Trigonal RaSb2O6 from first principles

The starting structure is a guess, made by putting other elements into another crystal's structure, with its cell estimated from like compounds, by learned potentials and a fit to DFT's volumes.

How was it computed?
Structure relaxed by HSE06 in our DFT code. Relaxed separately: r2SCAN (our DFT code) and the machine-learned potential PET-MAD-S 1.6+D3(BJ).

Computing times, on virtual CPUs of a shared AMD EPYC server
Method | k-points | One run
HSE06 (our DFT code) | 5×5×4 | 51 s on 2 CPUs
r2SCAN (our DFT code) | 5×5×4 | 30 s on 1 CPU
rMS-RPBEl (VASP) | 5×5×4 | not given
r2SCAN+D4 (our DFT code) | 5×5×4 | 14 s on 1 CPU
HSEsol (our DFT code) | 3×3×3 | 53 s on 1 CPU
PET-MAD-S 1.6+D3(BJ) | n/a | under 1 s on 1 CPU
One run is the wall time to compute the 9-atom cell from scratch, at fixed geometry with those k-points, plus any analysis of its bands, orbitals and charges, which differs between methods. Semilocal runs correct the energies, forces and stresses of HSEsol (our DFT code) for a coarse k-mesh, and a single run's time leaves them out.

Spin-orbit coupling is left out of the properties listed below, though the crystal holds Ra and Sb.

Where are the atoms?
data_RaSb2O6
_symmetry_space_group_name_H-M 'P-31m'
_symmetry_Int_Tables_number 162
_cell_length_a 5.328
_cell_length_b 5.328
_cell_length_c 5.983
_cell_angle_alpha 90
_cell_angle_beta 90
_cell_angle_gamma 120
loop_
_atom_site_label
_atom_site_fract_x
_atom_site_fract_y
_atom_site_fract_z
O1 0 0.6115 0.3135
Sb1 0.3333 0.6667 0.5
Ra1 0 0 0

Ra has 6 O at 2.79 Å; Sb has 6 O at 1.99 Å.

What does the calculation predict?
Property | Method and value
Band gap (eV) | HSE06 gives 4.67, r2SCAN gives 3.59
Formation energy (eV/atom) | HSE06 gives −1.889, r2SCAN gives −2.044
Volume per atom (Å³) | HSE06 gives 16.34, r2SCAN gives 16.43, PET-MAD-S 1.6+D3(BJ) gives 16.26
Bulk modulus (GPa) | PET-MAD-S 1.6+D3(BJ) gives 89
Harmonic-mean electron mass (m_e) | r2SCAN gives 0.390
Shear modulus (GPa) | PET-MAD-S 1.6+D3(BJ) gives 43

In HSE06 the gap is indirect.

What is known of its stability?
At 0 K, PBEsol in our DFT code finds no imaginary vibration at the zone centre.